Relaxed surfaces of Si3Ac4 (I-43d)

Miller indices refer to the conventional cell with roughly a = 9.7 Å. A slab's termination, or an adsorbate's site, needn't be the most stable one. Unless it was free, the lattice is the bulk crystal's, which may come from another functional.

A (100) slab (24 Ac and 18 Si atoms), relaxed in r2SCAN:
42
Lattice="9.7506 0 0 0 9.7506 0 0 0 30.4259" pbc="T T F"
Ac 2.667 5.968 8.096
Ac 7.925 8.386 8.688
Si 5.15 7.21 9.351
Ac 4.063 0.426 9.717
Si 1.125 7.97 9.672
Ac 5.663 4.17 9.899
Si 7.169 1.289 10.179
Si 2.543 3.659 10.162
Ac 9.356 4.871 10.712
Ac 0.502 1.09 11.109
Si 9.596 7.774 11.695
Ac 2.971 6.848 12.022
Ac 6.544 8.013 12.248
Si 3.677 0.122 12.739
Si 6.141 4.929 12.834
Ac 6.72 1.871 13.355
Ac 3.091 3.219 13.405
Si 0.03 2.5 14.036
Ac 9.129 5.562 14.512
Ac 0.627 9.207 14.638
Si 2.438 6.167 15.213
Si 7.313 8.627 15.213
Ac 4.248 9.207 15.788
Ac 5.497 5.562 15.914
Si 4.845 2.5 16.389
Ac 1.784 3.219 17.021
Ac 7.906 1.871 17.071
Si 8.485 4.929 17.592
Si 1.198 0.122 17.687
Ac 8.082 8.013 18.178
Ac 1.904 6.848 18.404
Si 5.03 7.774 18.73
Ac 4.374 1.09 19.317
Ac 5.27 4.871 19.714
Si 7.457 1.289 20.247
Si 2.333 3.659 20.264
Ac 8.963 4.17 20.527
Ac 0.813 0.426 20.709
Si 3.75 7.97 20.754
Si 9.475 7.21 21.075
Ac 6.7 8.386 21.737
Ac 2.208 5.968 22.33

A (100) slab (24 Ac and 18 Si atoms), relaxed in r2SCAN with the first 17 atoms held:
42
Lattice="9.7506 0 0 0 9.7506 0 0 0 29.8303" pbc="T T F"
Ac 1.814 6.69 12.18
Ac 7.936 7.936 12.18
Si 4.875 7.313 12.775
Ac 4.252 0.623 13.371
Ac 5.499 4.252 13.371
Si 7.313 1.219 13.994
Si 2.438 3.656 13.994
Ac 0.623 0.623 14.617
Ac 9.127 4.252 14.617
Si 0 7.313 15.213
Ac 3.061 6.69 15.809
Ac 6.69 7.936 15.809
Si 3.656 0 16.432
Si 6.094 4.875 16.432
Ac 6.69 1.814 17.055
Ac 3.061 3.061 17.055
Si 0 2.438 17.651
Si 0 2.438 8.343
Ac 9.351 5.461 8.597
Ac 0.399 9.165 8.597
Si 2.428 6.646 9.144
Si 7.323 7.98 9.144
Ac 5.366 5.465 9.741
Ac 4.385 9.161 9.741
Si 4.875 2.438 10.683
Ac 7.921 1.873 10.838
Ac 1.83 3.002 10.838
Si 1.196 0.004 11.605
Si 8.555 4.872 11.605
Ac 9.185 5.521 18.17
Ac 0.566 9.105 18.17
Si 2.516 6.151 18.897
Si 7.234 8.475 18.897
Ac 5.51 5.444 19.472
Ac 4.241 9.182 19.472
Si 4.875 2.438 19.853
Ac 7.952 1.981 20.59
Ac 1.798 2.895 20.59
Si 9.046 4.98 21.272
Si 0.704 9.646 21.272
Ac 1.802 6.813 21.769
Ac 7.948 7.813 21.769

A (211) slab (24 Ac and 18 Si atoms), relaxed in r2SCAN with the first 18 atoms held:
42
Lattice="8.4443 0 0 0 13.7894 0 0 0 27.2782" pbc="T T F"
Ac 3.862 0 11.417
Ac 8.084 6.895 11.417
Ac 5.27 9.461 11.881
Ac 1.048 11.223 11.881
Ac 2.487 3.447 12.39
Ac 6.709 3.447 12.39
Si 0.704 0.862 12.887
Si 4.926 6.033 12.887
Ac 2.455 7.776 13.871
Si 7.741 9.48 13.882
Si 3.518 11.204 13.882
Ac 6.677 12.908 13.871
Si 4.926 1.724 14.38
Si 0.704 5.171 14.38
Ac 2.455 0 15.398
Ac 6.677 6.895 15.398
Ac 8.084 2.566 15.861
Ac 3.862 4.329 15.861
Ac 2.646 2.113 8.109
Ac 6.868 4.781 8.109
Ac 8.232 10.17 8.551
Ac 4.01 10.514 8.551
Si 6.139 7.789 8.892
Si 1.917 12.896 8.892
Si 5.006 2.876 9.787
Si 0.784 4.019 9.787
Ac 7.918 0.797 9.941
Ac 3.696 6.098 9.941
Si 2.051 8.753 10.29
Si 6.273 11.932 10.29
Ac 1.095 10.292 16.667
Ac 5.317 10.392 16.667
Si 3.483 7.606 16.808
Si 7.705 13.078 16.808
Si 2.2 2.538 17.721
Si 6.422 4.356 17.721
Ac 5.116 1.075 17.907
Ac 0.894 5.82 17.907
Si 7.543 8.38 18.109
Si 3.32 12.304 18.109
Ac 1.049 0.109 19.143
Ac 5.271 6.786 19.143

A (321) slab (32 Ac and 24 Si atoms), relaxed in r2SCAN with the first 27 atoms held:
56
Lattice="8.4443 0 0 -2.8148 21.0637 0 0 0 27.5563" pbc="T T F"
Ac -0.36 4.321 11.838
Si 6.333 9.591 11.816
Ac -0.36 12.246 11.809
Ac 2.487 0.752 12.142
Ac 6.709 0.752 12.142
Si 4.926 13.917 12.142
Si -2.111 19.183 12.142
Si 0.704 15.61 12.468
Ac 5.27 6.753 12.779
Ac 3.862 17.285 12.779
Si 4.926 3.197 13.119
Ac 1.048 8.484 13.112
Ac 3.862 11.092 13.141
Si 2.111 19.747 13.771
Si 0.704 2.069 14.422
Ac 2.455 4.723 14.415
Ac -0.36 17.862 14.444
Si -0.704 6.394 14.748
Si 0.704 11.66 14.748
Ac -1.735 14.293 14.748
Ac 2.487 14.293 14.748
Si 3.518 8.087 15.074
Ac 6.677 9.763 15.385
Ac 5.27 20.294 15.385
Ac 3.862 0.962 15.718
Ac 6.677 3.569 15.747
Si 4.926 16.738 15.725
Ac 6.872 2.895 8.271
Ac 5.123 19.95 9.262
Si 5.103 0.628 9.53
Si 6.098 5.714 9.582
Si 3.727 17.164 9.557
Ac -0.207 8.142 9.695
Ac 4.031 8.429 9.761
Si 0.653 1.949 9.974
Ac 3.667 3.739 10.184
Ac 2.634 14.327 10.213
Si 1.876 10.585 10.485
Ac 1.235 18.771 10.601
Ac -1.899 16.114 10.657
Si 2.104 6.339 11.153
Si 4.899 12.22 16.157
Ac 2.506 10.338 16.94
Si 0.452 15.594 16.87
Ac 2.317 18.318 17.036
Si -0.58 19.83 17.154
Si 3.528 4.076 17.311
Ac 1.104 6.567 17.401
Ac 5.58 6.687 17.43
Si 6.424 0.592 17.568
Ac -0.783 12.426 17.68
Ac 0.898 2.014 17.947
Si -0.308 9.309 18.045
Ac -1.758 17.193 18.124
Si 7.565 4.534 18.654
Ac 5.308 2.757 19.398

A (310) slab (32 Ac and 24 Si atoms), relaxed in r2SCAN with the first 25 atoms held:
56
Lattice="9.7506 0 0 -4.8753 15.417 0 0 0 27.7569" pbc="T T F"
Ac 0.623 2.295 12.148
Si -2.438 8.094 12.14
Si 0 11.948 12.14
Ac 4.252 3.478 12.543
Si 1.219 5.396 12.525
Ac 4.252 7.314 12.508
Ac -3.061 11.186 12.543
Ac 1.814 15.023 12.508
Si 7.313 2.698 12.911
Ac 0.623 8.497 12.902
Si 4.875 14.261 12.911
Ac -1.814 14.629 13.69
Si 3.656 10.021 14.067
Ac 7.936 5.413 14.443
Si 2.438 1.927 15.223
Si 4.875 5.781 15.223
Ac 0.623 11.545 15.232
Ac 9.127 1.148 15.591
Ac 1.814 5.019 15.626
Ac 6.69 8.856 15.591
Ac 4.252 12.728 15.626
Si 1.219 14.646 15.609
Ac 5.499 2.33 15.985
Si 0 8.094 15.994
Si -2.438 11.948 15.994
Si -1.27 7.157 8.287
Ac 3.078 2.464 8.51
Ac 5.598 8.424 9.056
Si 0.188 2.86 9.183
Ac 1.645 5.908 9.37
Si 2.382 14.348 9.446
Ac 6.906 1.98 9.49
Ac -0.504 9.725 9.515
Si -3.238 11.613 9.508
Ac -0.583 13.557 9.537
Si 4.733 4.82 9.712
Ac -4.344 14.624 9.767
Si 2.567 8.775 10.164
Ac 7.847 5.384 10.597
Si 3.614 0.755 10.975
Ac 3.079 11.622 11.202
Ac 3.033 8.409 16.881
Si 8.448 3.845 17.224
Ac -1.864 14.736 17.481
Si 2.43 11.233 18.079
Ac 5.412 5.45 18.337
Ac -0.678 10.317 18.353
Si 4.835 15.186 18.443
Ac 2.021 2.667 18.602
Ac -0.567 6.471 18.633
Ac 1.852 14.211 18.615
Si 2.388 5.698 18.692
Si 6.507 8.487 18.699
Ac 5.359 11.422 18.948
Si 5.009 1.568 18.97
Ac 7.918 2.14 19.657
